Relaxed structures from a DFT study of gaseous ZrI3; name: zirconium triiodide

They can include metastable forms and fragments. An ion may have rearranged or come apart. Learned potentials proposed many of the starting structures.

The neutral form of ZrI3 (3 I and 1 Zr atoms, doublet), relaxed in ωB97X-D3(BJ):
4
pbc="F F F"
Zr -0.004 0.002 0.005
I 0.515 1.606 -2.043
I 1.912 -0.557 1.753
I -2.423 -1.051 0.286

The cation of ZrI3 (3 I and 1 Zr atoms, charge +1, singlet), relaxed in ωB97X-D3(BJ):
4
pbc="F F F"
Zr 0.18 -0.489 -0.359
I 0.4 1.682 -1.724
I 1.689 -0.367 1.723
I -2.268 -0.826 0.36

The anion of ZrI3 (3 I and 1 Zr atoms, charge -1, triplet), relaxed in ωB97X-D3(BJ):
4
pbc="F F F"
Zr -0.104 -0.043 0.01
I 0.675 1.676 -2.025
I 2.042 -0.495 1.712
I -2.613 -1.138 0.302
